Relaxed structures: Ag(111) on Mg-ended KMgF3(001) (cubic perovskite structure)

The metal film is strained to fit the substrate, and the learned potential PET-MAD placed it. DFT then relaxed the substrate's upper half and the film's two nearest planes, with the rest of the film rigid.

The substrate's slab alone (45 F, 15 K and 15 Mg atoms), relaxed in r2SCAN+rVV10:
75
Lattice="3.9621 3.9621 0 -11.8864 7.9243 0 0 0 31.227" pbc="T T F"
F -1.981 1.981 5.5
F 1.981 1.981 5.5
F -5.943 5.943 5.5
F -1.981 5.943 5.5
F -5.943 9.905 5.5
K 0 0 5.567
K -3.962 3.962 5.567
K 0.001 3.962 5.567
K -7.924 7.924 5.567
K -3.962 7.924 5.567
Mg -1.981 1.981 7.466
F 0 1.981 7.494
Mg 1.981 1.981 7.466
F -5.943 3.962 7.494
F -1.981 3.962 7.494
F 1.981 3.962 7.494
F -7.924 5.943 7.494
Mg -5.943 5.943 7.466
F -3.962 5.943 7.494
Mg -1.981 5.943 7.466
F 0 5.943 7.494
F -9.905 7.924 7.494
F -5.943 7.924 7.494
F -7.924 9.905 7.494
Mg -5.943 9.905 7.466
K 0 0 9.465
F -1.981 1.981 9.465
F 1.981 1.981 9.465
K -3.962 3.962 9.465
K 0 3.962 9.465
F -5.943 5.943 9.465
F -1.981 5.943 9.465
K -7.924 7.924 9.465
K -3.962 7.924 9.465
F -5.943 9.905 9.465
Mg -1.981 1.981 11.44
Mg 1.981 1.981 11.44
Mg -5.943 5.943 11.44
Mg -1.981 5.943 11.44
Mg -5.943 9.905 11.44
F 0 1.981 11.456
F -5.943 3.962 11.456
F -1.981 3.962 11.456
F 1.981 3.962 11.456
F -7.924 5.943 11.456
F -3.962 5.943 11.456
F 0 5.943 11.456
F -9.905 7.924 11.456
F -5.943 7.924 11.456
F -7.924 9.905 11.456
F -1.981 1.981 13.423
F 1.981 1.981 13.423
F -5.943 5.943 13.423
F -1.981 5.943 13.423
F -5.943 9.905 13.423
K 0 0 13.481
K -3.962 3.962 13.481
K 0 3.962 13.481
K -7.924 7.924 13.481
K -3.962 7.924 13.481
Mg -1.981 1.981 15.359
Mg 1.981 1.981 15.359
Mg -5.943 5.943 15.359
Mg -1.981 5.943 15.359
Mg -5.943 9.905 15.359
F 0 1.981 15.472
F -5.943 3.962 15.472
F -1.981 3.962 15.472
F 1.981 3.962 15.472
F -7.924 5.943 15.472
F -3.962 5.943 15.472
F 0 5.943 15.472
F -9.905 7.924 15.472
F -5.943 7.924 15.472
F -7.924 9.905 15.472

The strained film alone (48 Ag atoms), relaxed in r2SCAN+rVV10:
48
Lattice="3.9621 3.9621 0 -11.8864 7.9243 0 0 0 31.227" pbc="T T F"
Ag -0.138 1.243 17.467
Ag -2.78 1.904 17.467
Ag 1.843 3.224 17.467
Ag -0.799 3.885 17.467
Ag -3.44 4.545 17.467
Ag -6.082 5.205 17.467
Ag -8.723 5.866 17.467
Ag -1.459 6.526 17.467
Ag -4.101 7.186 17.467
Ag -6.742 7.847 17.467
Ag -9.383 8.507 17.467
Ag -7.402 10.488 17.467
Ag 0.337 2.753 19.928
Ag -2.304 3.414 19.928
Ag -4.946 4.074 19.928
Ag 2.318 4.734 19.928
Ag -0.323 5.395 19.928
Ag -2.964 6.055 19.928
Ag -5.606 6.715 19.928
Ag -8.247 7.376 19.928
Ag -10.889 8.036 19.928
Ag -3.625 8.697 19.928
Ag -6.266 9.357 19.928
Ag -8.908 10.017 19.928
Ag 1.463 1.642 22.356
Ag -1.178 2.302 22.356
Ag -3.819 2.962 22.356
Ag 3.444 3.623 22.356
Ag 0.803 4.283 22.356
Ag -1.838 4.943 22.356
Ag -4.48 5.604 22.356
Ag -7.121 6.264 22.356
Ag -9.763 6.924 22.356
Ag -2.499 7.585 22.356
Ag -5.14 8.245 22.356
Ag -7.782 8.905 22.356
Ag -0.077 1.201 24.708
Ag -2.719 1.862 24.708
Ag 1.904 3.182 24.708
Ag -0.738 3.843 24.708
Ag -3.379 4.503 24.708
Ag -6.021 5.163 24.708
Ag -8.662 5.824 24.708
Ag -1.398 6.484 24.708
Ag -4.039 7.144 24.708
Ag -6.681 7.805 24.708
Ag -9.322 8.465 24.708
Ag -7.341 10.446 24.708
